Relaxed structures from a DFT study of these cases:
- tricarbonyl(trimethylenemethane)ruthenium adsorbed on a full inhibitor layer of pyridine (bound by pyridine + H* → C5H6N*; 1.4 per nm²) on amorphous TiO2 with 4.1 OH per nm²
- the reaction O-H* + Ru(tmm)(CO)3 → O-Ru(CO)3(tmm·H)* (Ru(tmm)(CO)3 = tricarbonyl(trimethylenemethane)ruthenium) at a full inhibitor layer of pyridine (bound by pyridine + H* → C5H6N*; 1.4 per nm²) on amorphous TiO2 with 4.1 OH per nm²
- the reaction Ru(tmm)(CO)3 → Ru(tmm)(CO)2* + CO (Ru(tmm)(CO)3 = tricarbonyl(trimethylenemethane)ruthenium) at a full inhibitor layer of pyridine (bound by pyridine + H* → C5H6N*; 1.4 per nm²) on amorphous TiO2 with 4.1 OH per nm²
- the reaction [C5H6N]* + Ru(tmm)(CO)3 → [C5H6N]Ru(tmm)(CO)2* + CO (Ru(tmm)(CO)3 = tricarbonyl(trimethylenemethane)ruthenium) at a full inhibitor layer of pyridine (bound by pyridine + H* → C5H6N*; 1.4 per nm²) on amorphous TiO2 with 4.1 OH per nm²
- tricarbonyl(trimethylenemethane)ruthenium adsorbed on a full inhibitor layer of pyridine (bound by pyridine + H* → C5H6N*; 1.4 per nm²), less one molecule per cell, on amorphous TiO2 with 4.1 OH per nm²
- the reaction O-H* + Ru(tmm)(CO)3 → O-Ru(CO)3(tmm·H)* (Ru(tmm)(CO)3 = tricarbonyl(trimethylenemethane)ruthenium) at a full inhibitor layer of pyridine (bound by pyridine + H* → C5H6N*; 1.4 per nm²), less one molecule per cell, on amorphous TiO2 with 4.1 OH per nm²
- the reaction Ru(tmm)(CO)3 → Ru(tmm)(CO)2* + CO (Ru(tmm)(CO)3 = tricarbonyl(trimethylenemethane)ruthenium) at a full inhibitor layer of pyridine (bound by pyridine + H* → C5H6N*; 1.4 per nm²), less one molecule per cell, on amorphous TiO2 with 4.1 OH per nm²
- the reaction [C5H6N]* + Ru(tmm)(CO)3 → [C5H6N]Ru(tmm)(CO)2* + CO (Ru(tmm)(CO)3 = tricarbonyl(trimethylenemethane)ruthenium) at a full inhibitor layer of pyridine (bound by pyridine + H* → C5H6N*; 1.4 per nm²), less one molecule per cell, on amorphous TiO2 with 4.1 OH per nm²

They can include metastable forms and reference structures, such as a clean host or a free molecule. Learned potentials proposed many of the starting structures, and made any amorphous part.

A slab (C17H22N2O78RuTi36), relaxed in r2SCAN+rVV10 with the first 47 atoms held:
156
Lattice="13 0 0 -6.5 11.2583 0 0 0 30" pbc="T T F"
O 7.145 3.862 6
O -3.152 5.491 6.403
O 4.19 3.112 6.476
O 3.922 0.177 6.751
Ti 8.773 4.061 6.781
O -2.293 8.465 6.923
O 9.6 2.466 7.042
Ti 5.65 3.967 7.07
Ti -2.344 6.75 7.475
Ti 3.905 1.723 7.724
O 5.365 5.664 7.66
Ti -2.189 10.043 7.885
O -0.652 6.258 7.987
Ti 9.406 1.253 8.396
O 8.118 4.448 8.43
O 4.618 8.38 8.356
O 4.009 11.092 8.418
O 5.609 2.754 8.466
O 7.615 0.843 8.588
O 2.293 1.978 8.579
O -0.467 9.516 8.633
O -3.709 9.711 8.83
Ti 5.281 6.845 9.042
O 4.681 0.531 9.054
O -3.212 6.684 9.059
O 7.301 7.459 9.077
O 1.489 4.777 9.332
O 6.505 10.214 9.357
Ti 4.756 9.804 9.48
Ti 6.247 1.338 9.596
Ti 8.244 5.801 9.605
Ti 0.101 5.889 9.558
Ti -5.105 9.102 9.731
O 9.809 2.031 9.945
O 3.756 6.204 9.909
Ti 1.299 1.832 10.098
Ti 0.307 9.35 10.187
O 2.165 9.78 10.227
O -0.526 1.768 10.281
O 6.402 5.481 10.282
O 0.693 7.411 10.531
Ti 2.87 4.807 10.566
O -1.097 5.112 10.661
O 4.293 3.589 10.766
O 5.373 8.192 10.752
O -0.17 11.157 10.923
O 1.778 0.325 10.963
O 6.782 2.571 11.086
Ti 10.989 1.441 11.214
O 8.903 5.06 11.163
O 1.798 3.085 11.326
O -1.392 9.001 11.272
O 4.389 10.73 11.277
Ti 5.808 4.255 11.437
O -4.38 8.809 11.439
Ti -2.449 4.978 11.846
Ti 2.673 10.14 11.955
O 10.701 3.096 12.138
O 2.003 5.46 12.118
O 8.783 0.752 12.151
Ti 1.542 7.269 12.271
O 3.141 8.145 12.347
O 4.701 5.587 12.38
Ti 5.062 7.515 12.366
Ti -2.824 8.611 12.351
O 0.945 9.372 12.421
O -2.457 6.792 12.546
Ti 2.137 0.056 12.713
Ti 7.47 1.849 12.687
Ti -0.719 10.387 12.656
O -2.689 10.62 12.795
O 6.804 7.011 12.964
O 11.824 1.222 13.125
Ti 1.846 3.437 13.185
O 6.331 3.886 13.328
O 6.297 0.729 13.494
O 2.134 1.649 13.508
O 5.381 8.913 13.595
O -5.632 10.332 13.603
O -2.232 4.782 13.81
O 0.614 6.944 13.777
Ti -1.469 3.013 13.887
O -1.164 9.044 13.918
O 0.264 3.594 13.996
Ti 7.274 8.362 14.025
O 3.362 10.482 14.035
Ti 5.387 10.811 13.988
O 8.405 2.637 14.146
O -3.818 8.203 14.079
Ti 4.75 4.922 14.187
O 3.252 3.955 14.254
Ti -2.957 6.469 14.423
O 4.286 6.64 14.669
H 7.075 0.513 15.036
Ti 7.472 4.188 15.034
O 8.475 5.66 14.983
Ti -0.174 7.932 15.036
O 10.804 2.531 15.456
O 1.036 9.226 15.545
O -1.731 6.981 15.605
Ti 2.576 10.171 15.641
O 5.713 11.1 15.626
O 7.792 0.521 15.703
O 5.839 4.629 15.693
O 6.697 8.057 15.726
Ti 9.085 1.976 15.83
H 1.87 1.944 15.954
Ti 4.911 7.66 16.037
C 2.45 1.079 16.237
H 4.357 2.029 16.242
H -5.773 11.176 16.185
C 3.821 1.102 16.404
O 3.681 8.922 16.427
N -4.731 11.196 16.415
H 10.841 0.304 16.644
O 8.176 3.307 16.556
O 0.757 6.987 16.704
O 9.867 0.392 16.774
C -4.127 10.052 16.777
C -2.026 11.189 16.766
H 1.616 7.399 16.858
H -4.769 9.185 16.873
H -0.947 11.182 16.883
H -0.857 3.925 17.028
H 0.838 5.989 16.958
C -2.762 10.024 16.969
H 5.279 5.698 17.23
H -2.294 9.089 17.249
H 7.794 6.679 17.385
N 1.044 4.54 17.542
O 4.889 6.556 17.482
C 0.036 3.665 17.586
H -3.41 6.327 17.584
H 2.968 5.003 18.136
C 8.639 6.558 18.051
C 2.172 4.266 18.207
H -0.731 1.801 18.306
C 0.111 2.479 18.303
O 5.711 3.84 18.817
C 1.273 2.206 19.011
O 10.084 3.005 19.022
C 2.327 3.11 18.958
C 6.65 4.381 19.192
C 8.641 7.238 19.308
H 6.48 7.461 19.321
C 9.386 3.852 19.354
H 3.257 2.93 19.48
H 1.361 1.294 19.591
H -2.305 6.681 19.737
Ru 8.21 5.272 19.838
C 7.363 7.35 19.94
C -3.273 6.893 20.175
H 7.311 7.752 20.945
H -3.266 7.282 21.186
C 7.976 4.81 21.678
O 7.845 4.566 22.789

A slab (C17H22N2O78RuTi36), relaxed in r2SCAN+rVV10 with the first 47 atoms held:
156
Lattice="13 0 0 -6.5 11.2583 0 0 0 30" pbc="T T F"
O 7.145 3.862 6
O -3.152 5.491 6.403
O 4.19 3.112 6.476
O 3.922 0.177 6.751
Ti 8.773 4.061 6.781
O -2.293 8.465 6.923
O 9.6 2.466 7.042
Ti 5.65 3.967 7.07
Ti -2.344 6.75 7.475
Ti 3.905 1.723 7.724
O 5.365 5.664 7.66
Ti -2.189 10.043 7.885
O -0.652 6.258 7.987
Ti 9.406 1.253 8.396
O 8.118 4.448 8.43
O 4.618 8.38 8.356
O 4.009 11.092 8.418
O 5.609 2.754 8.466
O 7.615 0.843 8.588
O 2.293 1.978 8.579
O -0.467 9.516 8.633
O -3.709 9.711 8.83
Ti 5.281 6.845 9.042
O 4.681 0.531 9.054
O -3.212 6.684 9.059
O 7.301 7.459 9.077
O 1.489 4.777 9.332
O 6.505 10.214 9.357
Ti 4.756 9.804 9.48
Ti 6.247 1.338 9.596
Ti 8.244 5.801 9.605
Ti 0.101 5.889 9.558
Ti -5.105 9.102 9.731
O 9.809 2.031 9.945
O 3.756 6.204 9.909
Ti 1.299 1.832 10.098
Ti 0.307 9.35 10.187
O 2.165 9.78 10.227
O -0.526 1.768 10.281
O 6.402 5.481 10.282
O 0.693 7.411 10.531
Ti 2.87 4.807 10.566
O -1.097 5.112 10.661
O 4.293 3.589 10.766
O 5.373 8.192 10.752
O -0.17 11.157 10.923
O 1.778 0.325 10.963
O 6.78 2.571 11.087
Ti 10.989 1.441 11.213
O 8.902 5.059 11.163
O 1.798 3.084 11.33
O -1.394 9.001 11.273
O 4.388 10.732 11.275
Ti 5.807 4.258 11.439
O -4.382 8.806 11.437
Ti -2.45 4.98 11.846
Ti 2.673 10.137 11.956
O 10.701 3.097 12.136
O 2.002 5.46 12.116
O 8.783 0.75 12.155
Ti 1.546 7.27 12.269
O 3.144 8.144 12.348
O 4.698 5.587 12.381
Ti 5.067 7.515 12.366
Ti -2.829 8.614 12.35
O 0.946 9.372 12.42
O -2.461 6.794 12.545
Ti 2.135 0.064 12.719
Ti 7.468 1.847 12.687
Ti -0.722 10.39 12.654
O -2.693 10.622 12.793
O 6.803 7.003 12.981
O 11.829 1.224 13.123
Ti 1.846 3.438 13.188
O 6.335 3.896 13.329
O 6.294 0.73 13.494
O 2.138 1.654 13.521
O 5.398 8.927 13.567
O -5.621 10.338 13.621
O -2.244 4.78 13.811
O 0.624 6.941 13.779
Ti -1.472 3.015 13.883
O -1.16 9.057 13.92
O 0.259 3.598 13.996
Ti 7.264 8.358 14.042
O 3.374 10.478 14.033
Ti 5.392 10.815 13.984
O -3.825 8.205 14.078
O 8.397 2.634 14.15
Ti 4.752 4.929 14.191
O 3.248 3.97 14.255
Ti -2.967 6.474 14.42
O 4.307 6.649 14.676
H 7.081 0.498 15.033
Ti 7.471 4.189 15.034
O 8.47 5.663 15.005
Ti -0.166 7.94 15.026
O 10.796 2.529 15.451
O 1.058 9.219 15.533
O -1.724 6.992 15.573
Ti 2.595 10.163 15.643
O 5.705 11.102 15.628
O 7.796 0.509 15.701
O 5.836 4.611 15.701
O 6.681 8.05 15.741
Ti 9.079 1.968 15.829
H 1.73 1.961 16.034
Ti 4.91 7.625 16.089
H -5.829 11.153 16.217
C 2.349 1.114 16.293
H 4.219 2.135 16.283
C 3.721 1.186 16.438
O 3.694 8.912 16.436
N -4.785 11.202 16.452
H 10.853 0.298 16.615
O 8.191 3.313 16.562
O 0.701 7.022 16.743
C 4.425 0.03 16.752
H 5.506 0.059 16.848
O 9.88 0.39 16.764
H -4.738 9.177 16.848
C -4.131 10.071 16.767
H -1.024 4.058 16.933
H 1.566 7.414 16.913
C -2.762 10.09 16.93
H 0.736 6.032 17.039
H -2.253 9.165 17.167
H 9.764 5.148 17.323
H 5.27 5.67 17.293
O 4.827 6.507 17.519
C -0.207 3.756 17.576
N 0.829 4.594 17.654
H -1.981 6.319 17.99
C -2.955 5.858 18.092
H 11.887 1.909 18.179
H 7.505 5.114 18.218
C -0.25 2.557 18.274
C 1.873 4.268 18.424
H 2.693 4.979 18.447
C 9.005 6.575 18.761
C 7.801 5.834 18.971
C 0.825 2.227 19.088
C 1.91 3.093 19.159
O 9.326 2.195 19.401
H 7.009 6.273 19.565
H 0.819 1.305 19.658
C 9.423 3.296 19.707
H 2.769 2.87 19.778
H -2.597 7.861 19.815
C -3.56 7.368 19.871
Ru 9.585 5.143 20.154
H -4.304 7.84 20.5
C -1.592 5.07 20.726
O -0.483 5.038 21.01
C 8.743 5.053 21.873
O 8.222 5.02 22.891

A slab (C10H16N2O75Ti36), relaxed in r2SCAN+rVV10 with the first 47 atoms held:
139
Lattice="13 0 0 -6.5 11.2583 0 0 0 27.5" pbc="T T F"
O 7.145 3.862 6
O -3.152 5.491 6.403
O 4.19 3.112 6.476
O 3.922 0.177 6.751
Ti 8.773 4.061 6.781
O -2.293 8.465 6.923
O 9.6 2.466 7.042
Ti 5.65 3.967 7.069
Ti -2.344 6.75 7.476
Ti 3.905 1.723 7.724
O 5.365 5.664 7.66
Ti -2.189 10.043 7.885
O -0.652 6.258 7.987
Ti 9.406 1.253 8.396
O 8.118 4.448 8.43
O 4.618 8.38 8.356
O 4.009 11.092 8.418
O 5.609 2.754 8.466
O 7.615 0.843 8.588
O 2.293 1.978 8.579
O -0.467 9.516 8.633
O -3.709 9.711 8.83
Ti 5.281 6.845 9.042
O 4.681 0.531 9.054
O -3.212 6.684 9.059
O 7.301 7.459 9.077
O 1.489 4.777 9.332
O 6.505 10.214 9.357
Ti 4.756 9.804 9.48
Ti 6.247 1.338 9.596
Ti 8.244 5.801 9.605
Ti 0.101 5.889 9.558
Ti -5.105 9.102 9.731
O 9.809 2.031 9.945
O 3.756 6.204 9.909
Ti 1.299 1.832 10.098
Ti 0.307 9.35 10.187
O 2.165 9.78 10.227
O -0.526 1.768 10.281
O 6.402 5.481 10.282
O 0.693 7.411 10.531
Ti 2.87 4.807 10.566
O -1.097 5.112 10.661
O 4.293 3.589 10.766
O 5.373 8.192 10.752
O -0.17 11.157 10.923
O 1.778 0.325 10.963
O 6.787 2.583 11.071
Ti 10.99 1.417 11.199
O 8.891 5.038 11.154
O 1.794 3.087 11.325
O 4.398 10.721 11.262
Ti 5.808 4.263 11.445
O -4.434 8.74 11.432
O -1.352 8.977 11.359
Ti -2.454 4.94 11.819
Ti 2.686 10.099 11.962
O 10.681 3.061 12.135
O 1.996 5.452 12.133
O 8.796 0.718 12.155
Ti -2.882 8.581 12.295
O 4.7 5.599 12.394
Ti 1.501 7.272 12.352
Ti 5.075 7.527 12.371
O 3.144 8.134 12.393
O 0.95 9.378 12.429
O -2.462 6.774 12.491
Ti 2.192 0.117 12.719
Ti 7.494 1.841 12.654
Ti -0.715 10.408 12.681
O -2.685 10.557 12.777
O 6.827 6.982 12.973
O 11.927 1.24 13.072
Ti 1.883 3.491 13.181
O 6.351 3.915 13.33
O 6.29 0.777 13.464
O 2.254 1.708 13.51
O 5.494 8.948 13.528
O -5.531 10.365 13.612
O -2.193 4.759 13.763
Ti -1.428 2.994 13.854
O 0.616 6.995 13.861
O 0.307 3.597 14.014
O -3.736 8.209 14.044
Ti 7.329 8.359 13.981
O 3.523 10.515 13.999
Ti 5.491 10.847 13.955
O 8.41 2.609 14.131
Ti 4.789 4.959 14.208
O -0.995 9.388 14.241
O 3.245 4.054 14.296
Ti -2.934 6.433 14.362
O 4.389 6.673 14.739
H 7.193 0.35 14.986
Ti 7.499 4.151 15.035
O 8.524 5.609 14.989
Ti -0.12 8.143 15.182
O 10.824 2.536 15.415
O 1.542 8.958 15.405
O -1.63 6.836 15.467
O 7.913 0.365 15.644
Ti 2.845 10.12 15.637
O 5.791 11.185 15.591
O 5.872 4.585 15.712
O 6.836 8.05 15.699
Ti 9.111 1.916 15.787
H 1.588 5.943 15.848
H 1.692 1.969 15.959
H -0.726 5.681 16.14
Ti 5.097 7.617 16.144
H -5.792 11.155 16.186
C 2.34 1.162 16.269
H 4.171 2.259 16.262
C 3.704 1.298 16.442
N -4.749 11.232 16.446
O 4.056 9.017 16.505
O 8.212 3.226 16.55
C 1.246 5.259 16.617
H 10.93 0.402 16.704
N -0.076 5.072 16.717
C 4.444 0.176 16.796
O 9.954 0.437 16.812
C -4.056 10.135 16.794
H 5.521 0.246 16.905
H -4.63 9.22 16.871
C -2.693 10.211 16.986
O -0.233 8.145 17.085
H -2.124 9.325 17.242
H 3.167 4.771 17.392
H 5.534 5.682 17.356
C 2.103 4.584 17.46
H 0.528 8.576 17.484
H -1.701 4.148 17.575
C -0.622 4.222 17.593
O 5.079 6.51 17.59
C 0.189 3.501 18.444
C 1.565 3.698 18.387
H -0.255 2.808 19.144
H 2.219 3.158 19.061

A slab (C10H16N2O75Ti36), relaxed in r2SCAN+rVV10 with the first 47 atoms held:
139
Lattice="13 0 0 -6.5 11.2583 0 0 0 27.5" pbc="T T F"
O 7.145 3.862 6
O -3.152 5.491 6.403
O 4.19 3.112 6.476
O 3.922 0.177 6.751
Ti 8.773 4.061 6.781
O -2.293 8.465 6.923
O 9.6 2.466 7.042
Ti 5.65 3.967 7.069
Ti -2.344 6.75 7.476
Ti 3.905 1.723 7.724
O 5.365 5.664 7.66
Ti -2.189 10.043 7.885
O -0.652 6.258 7.987
Ti 9.406 1.253 8.396
O 8.118 4.448 8.43
O 4.618 8.38 8.356
O 4.009 11.092 8.418
O 5.609 2.754 8.466
O 7.615 0.843 8.588
O 2.293 1.978 8.579
O -0.467 9.516 8.633
O -3.709 9.711 8.83
Ti 5.281 6.845 9.042
O 4.681 0.531 9.054
O -3.212 6.684 9.059
O 7.301 7.459 9.077
O 1.489 4.777 9.332
O 6.505 10.214 9.357
Ti 4.756 9.804 9.48
Ti 6.247 1.338 9.596
Ti 8.244 5.801 9.605
Ti 0.101 5.889 9.558
Ti -5.105 9.102 9.731
O 9.809 2.031 9.945
O 3.756 6.204 9.909
Ti 1.299 1.832 10.098
Ti 0.307 9.35 10.187
O 2.165 9.78 10.227
O -0.526 1.768 10.281
O 6.402 5.481 10.282
O 0.693 7.411 10.531
Ti 2.87 4.807 10.566
O -1.097 5.112 10.661
O 4.293 3.589 10.766
O 5.373 8.192 10.752
O -0.17 11.157 10.923
O 1.778 0.325 10.963
O 6.778 2.573 11.085
Ti 10.99 1.441 11.213
O 8.905 5.061 11.164
O 1.796 3.086 11.327
O -1.387 8.996 11.285
O 4.388 10.732 11.274
Ti 5.805 4.261 11.443
O -4.389 8.791 11.438
Ti -2.448 4.978 11.848
Ti 2.675 10.131 11.957
O 10.702 3.096 12.14
O 1.998 5.46 12.118
O 8.782 0.741 12.158
Ti 1.536 7.269 12.276
Ti -2.837 8.606 12.347
O 4.691 5.584 12.386
Ti 5.068 7.513 12.364
O 3.139 8.136 12.354
O 0.947 9.368 12.423
O -2.456 6.792 12.548
Ti 2.146 0.076 12.717
Ti 7.464 1.839 12.68
Ti -0.723 10.382 12.659
O -2.693 10.608 12.793
O 6.803 6.996 12.973
O 11.838 1.225 13.115
Ti 1.855 3.452 13.187
O 6.334 3.897 13.332
O 6.287 0.728 13.492
O 2.173 1.668 13.514
O 5.412 8.937 13.538
O -5.614 10.355 13.613
O -2.233 4.781 13.815
O 0.601 6.937 13.782
Ti -1.464 3.017 13.887
O 0.275 3.588 14.004
Ti 7.274 8.371 14.008
O -1.137 9.079 13.959
O 3.381 10.464 14.039
Ti 5.393 10.819 13.979
O 8.391 2.623 14.142
O -3.819 8.207 14.067
Ti 4.759 4.934 14.199
O 3.242 3.993 14.272
Ti -2.977 6.463 14.425
O 4.34 6.657 14.696
H 7.1 0.456 15.002
Ti 7.471 4.169 15.047
O 8.473 5.646 15.025
Ti -0.172 7.928 15.047
O 10.798 2.498 15.433
O -1.775 7.01 15.6
O 1.115 9.128 15.576
O 5.715 11.102 15.622
O 7.81 0.461 15.676
O 5.836 4.589 15.707
O 6.725 8.081 15.717
Ti 2.622 10.126 15.655
Ti 9.082 1.939 15.808
H 1.608 1.895 15.964
Ti 4.969 7.633 16.102
C 2.279 1.095 16.244
H 4.086 2.227 16.229
H -5.837 11.064 16.176
C 3.643 1.253 16.393
N -4.787 11.15 16.41
O 3.779 8.939 16.452
O 8.178 3.26 16.559
C 4.414 0.14 16.709
H 10.844 0.305 16.666
C -4.067 10.06 16.717
H 5.49 0.232 16.806
O 9.868 0.378 16.789
O 0.52 6.916 16.766
H -4.622 9.133 16.792
C -2.701 10.162 16.879
H 1.436 7.04 17.032
H 0.149 6.002 17.082
H -2.135 9.27 17.113
H 5.35 5.679 17.323
O 4.948 6.538 17.543
H 1.319 3.684 17.57
N -0.48 4.677 17.619
H -2.346 5.531 17.719
C 0.276 3.603 17.859
C -1.771 4.643 17.958
C -0.225 2.455 18.45
H 0.423 1.605 18.625
C 10.649 3.543 18.571
C 11.437 2.428 18.821
H 9.598 3.561 18.824
H 11.011 1.545 19.282

A slab (C17H22N2O78RuTi36), relaxed in r2SCAN+rVV10 with the first 47 atoms held:
156
Lattice="13 0 0 -6.5 11.2583 0 0 0 30" pbc="T T F"
O 7.145 3.862 6
O -3.152 5.491 6.403
O 4.19 3.112 6.476
O 3.922 0.177 6.751
Ti 8.773 4.061 6.781
O -2.293 8.465 6.923
O 9.6 2.466 7.042
Ti 5.65 3.967 7.07
Ti -2.344 6.75 7.475
Ti 3.905 1.723 7.724
O 5.365 5.664 7.66
Ti -2.189 10.043 7.885
O -0.652 6.258 7.987
Ti 9.406 1.253 8.396
O 8.118 4.448 8.43
O 4.618 8.38 8.356
O 4.009 11.092 8.418
O 5.609 2.754 8.466
O 7.615 0.843 8.588
O 2.293 1.978 8.579
O -0.467 9.516 8.633
O -3.709 9.711 8.83
Ti 5.281 6.845 9.042
O 4.681 0.531 9.054
O -3.212 6.684 9.059
O 7.301 7.459 9.077
O 1.489 4.777 9.332
O 6.505 10.214 9.357
Ti 4.756 9.804 9.48
Ti 6.247 1.338 9.596
Ti 8.244 5.801 9.605
Ti 0.101 5.889 9.558
Ti -5.105 9.102 9.731
O 9.809 2.031 9.945
O 3.756 6.204 9.909
Ti 1.299 1.832 10.098
Ti 0.307 9.35 10.187
O 2.165 9.78 10.227
O -0.526 1.768 10.281
O 6.402 5.481 10.282
O 0.693 7.411 10.531
Ti 2.87 4.807 10.566
O -1.097 5.112 10.661
O 4.293 3.589 10.766
O 5.373 8.192 10.752
O -0.17 11.157 10.923
O 1.778 0.325 10.963
O 6.786 2.586 11.058
Ti 10.989 1.413 11.197
O 8.892 5.038 11.153
O 1.796 3.085 11.323
O 4.401 10.715 11.266
Ti 5.809 4.265 11.445
O -4.429 8.736 11.431
O -1.347 8.976 11.366
Ti -2.454 4.936 11.819
Ti 2.681 10.11 11.964
O 8.791 0.726 12.143
O 10.685 3.057 12.133
O 1.998 5.449 12.137
Ti -2.88 8.572 12.297
O 4.708 5.604 12.415
Ti 1.503 7.272 12.356
Ti 5.076 7.527 12.371
O 3.147 8.132 12.401
O 0.951 9.387 12.435
O -2.454 6.766 12.497
Ti 7.49 1.858 12.649
Ti 2.185 0.1 12.715
Ti -0.714 10.417 12.676
O -2.686 10.549 12.782
O 6.83 6.981 12.981
O 11.921 1.23 13.069
Ti 1.878 3.48 13.176
O 6.385 3.901 13.306
O 6.287 0.792 13.455
O 2.228 1.689 13.504
O 5.472 8.911 13.589
O -5.548 10.342 13.595
O -2.199 4.747 13.764
Ti -1.429 2.982 13.855
O 0.615 7.015 13.863
O 0.302 3.593 14.013
O -3.72 8.203 14.049
Ti 7.339 8.35 13.997
O 3.51 10.524 13.989
Ti 5.482 10.832 13.951
O 8.43 2.601 14.127
Ti 4.783 4.943 14.226
O 3.246 4.014 14.29
O -0.981 9.415 14.257
Ti -2.919 6.422 14.371
O 4.342 6.597 14.843
H 7.188 0.357 14.981
Ti 7.508 4.143 15.018
O 8.533 5.611 15.007
Ti -0.132 8.162 15.197
O 10.834 2.535 15.426
O -1.597 6.813 15.464
O 1.554 8.919 15.454
O 7.905 0.363 15.644
Ti 2.836 10.118 15.629
O 5.803 11.213 15.574
O 5.88 4.529 15.692
O 6.892 8.057 15.725
Ti 9.117 1.911 15.782
H 1.78 6.145 15.787
H 1.733 2.105 15.946
H -0.526 5.686 16.035
H 0.701 0.028 16.137
C 2.363 1.281 16.25
Ti 5.132 7.633 16.16
H 4.215 2.345 16.267
N 1.751 0.102 16.404
C 3.729 1.391 16.433
O 8.216 3.214 16.548
C 1.475 5.428 16.541
O 4.091 9.077 16.469
N 0.168 5.139 16.617
H 10.924 0.401 16.71
C -4.076 10.247 16.739
C 4.447 0.251 16.771
O 9.949 0.433 16.821
H -4.666 9.34 16.789
H 5.526 0.298 16.883
C -2.714 10.294 16.94
O -0.311 8.227 17.095
H -2.159 9.395 17.182
H 3.42 5.063 17.337
H -1.395 4.074 17.423
C 2.367 4.805 17.393
C -0.327 4.239 17.474
H 0.444 8.654 17.508
O 5.133 6.823 17.717
H 7.581 5.723 17.866
H 6.251 4.619 18.209
C 0.521 3.576 18.336
C 1.88 3.875 18.302
O 5.948 10.554 18.62
C 7.09 5.149 18.65
C 5.626 9.489 18.872
H 0.119 2.838 19.015
H 2.561 3.368 18.975
H 7.807 4.408 19.02
O 2.192 7.91 19.18
C 3.317 7.844 19.348
H 8.191 7.463 19.357
Ru 5.216 7.738 19.568
C 6.702 5.997 19.813
C 7.397 7.199 20.046
H 4.927 4.871 20.221
C 5.521 5.717 20.547
H 7.497 7.601 21.046
C 5.151 8.454 21.294
H 5.47 5.933 21.607
O 5.089 8.891 22.352

A slab (C17H22N2O78RuTi36), relaxed in r2SCAN+rVV10 with the first 47 atoms held:
156
Lattice="13 0 0 -6.5 11.2583 0 0 0 30" pbc="T T F"
O 7.145 3.862 6
O -3.152 5.491 6.403
O 4.19 3.112 6.476
O 3.922 0.177 6.751
Ti 8.773 4.061 6.781
O -2.293 8.465 6.923
O 9.6 2.466 7.042
Ti 5.65 3.967 7.07
Ti -2.344 6.75 7.475
Ti 3.905 1.723 7.724
O 5.365 5.664 7.66
Ti -2.189 10.043 7.885
O -0.652 6.258 7.987
Ti 9.406 1.253 8.396
O 8.118 4.448 8.43
O 4.618 8.38 8.356
O 4.009 11.092 8.418
O 5.609 2.754 8.466
O 7.615 0.843 8.588
O 2.293 1.978 8.579
O -0.467 9.516 8.633
O -3.709 9.711 8.83
Ti 5.281 6.845 9.042
O 4.681 0.531 9.054
O -3.212 6.684 9.059
O 7.301 7.459 9.077
O 1.489 4.777 9.332
O 6.505 10.214 9.357
Ti 4.756 9.804 9.48
Ti 6.247 1.338 9.596
Ti 8.244 5.801 9.605
Ti 0.101 5.889 9.558
Ti -5.105 9.102 9.731
O 9.809 2.031 9.945
O 3.756 6.204 9.909
Ti 1.299 1.832 10.098
Ti 0.307 9.35 10.187
O 2.165 9.78 10.227
O -0.526 1.768 10.281
O 6.402 5.481 10.282
O 0.693 7.411 10.531
Ti 2.87 4.807 10.566
O -1.097 5.112 10.661
O 4.293 3.589 10.766
O 5.373 8.192 10.752
O -0.17 11.157 10.923
O 1.778 0.325 10.963
O 6.786 2.586 11.058
Ti 10.989 1.413 11.197
O 8.892 5.037 11.153
O 1.796 3.085 11.323
O 4.402 10.715 11.266
Ti 5.809 4.265 11.445
O -4.429 8.736 11.431
O -1.346 8.976 11.367
Ti -2.454 4.935 11.818
Ti 2.681 10.11 11.964
O 8.792 0.726 12.143
O 10.684 3.057 12.133
O 1.998 5.449 12.137
Ti -2.88 8.571 12.297
O 4.707 5.605 12.415
Ti 1.503 7.272 12.356
Ti 5.076 7.527 12.372
O 3.147 8.132 12.401
O 0.951 9.387 12.435
O -2.454 6.766 12.496
Ti 7.49 1.858 12.649
Ti 2.185 0.1 12.715
Ti -0.714 10.417 12.675
O -2.686 10.549 12.782
O 6.83 6.98 12.982
O 11.921 1.23 13.069
Ti 1.878 3.48 13.176
O 6.384 3.902 13.306
O 6.287 0.792 13.454
O 2.229 1.689 13.505
O 5.472 8.912 13.589
O -5.547 10.343 13.595
O -2.198 4.747 13.763
Ti -1.43 2.982 13.855
O 0.617 7.016 13.863
O 0.302 3.593 14.013
O -3.719 8.203 14.049
Ti 7.339 8.35 13.997
O 3.51 10.524 13.99
Ti 5.482 10.833 13.952
O 8.429 2.601 14.127
Ti 4.783 4.943 14.226
O 3.245 4.016 14.29
O -0.979 9.417 14.258
Ti -2.918 6.422 14.371
O 4.342 6.599 14.84
H 7.188 0.356 14.981
Ti 7.507 4.144 15.019
O 8.534 5.61 15.007
Ti -0.133 8.164 15.199
O 10.833 2.537 15.427
O -1.594 6.812 15.461
O 1.556 8.917 15.459
O 7.905 0.362 15.644
Ti 2.836 10.118 15.63
O 5.804 11.217 15.574
O 5.88 4.532 15.692
O 6.894 8.057 15.725
Ti 9.116 1.911 15.783
H 1.793 6.149 15.775
H 1.736 2.134 15.956
H -0.511 5.679 16.019
H 0.703 0.052 16.132
Ti 5.133 7.633 16.158
C 2.365 1.307 16.254
H 4.217 2.37 16.284
N 1.752 0.127 16.399
C 3.731 1.415 16.441
O 8.214 3.213 16.548
C 1.489 5.438 16.535
O 4.095 9.078 16.468
N 0.184 5.142 16.608
H 10.924 0.401 16.708
C -4.075 10.269 16.725
C 4.448 0.272 16.771
O 9.949 0.433 16.821
H -4.666 9.362 16.769
H 5.526 0.318 16.885
C -2.713 10.314 16.928
O -0.319 8.237 17.095
H -2.159 9.413 17.165
H 3.432 5.096 17.346
H -1.378 4.079 17.422
C 2.381 4.832 17.4
C -0.312 4.251 17.475
H 0.434 8.666 17.51
O 5.13 6.821 17.715
H 7.539 5.65 17.9
H 6.174 4.586 18.23
C 0.537 3.604 18.349
C 1.894 3.91 18.318
O 5.992 10.531 18.611
C 7.022 5.093 18.68
C 5.655 9.473 18.87
H 0.136 2.873 19.037
H 2.575 3.416 19.001
H 7.715 4.334 19.061
O 2.188 7.968 19.159
C 3.311 7.875 19.334
H 8.173 7.383 19.382
Ru 5.206 7.733 19.568
C 6.645 5.956 19.835
C 7.368 7.143 20.067
H 4.841 4.875 20.237
C 5.453 5.709 20.561
H 7.471 7.548 21.066
C 5.143 8.459 21.29
H 5.398 5.934 21.619
O 5.087 8.896 22.348
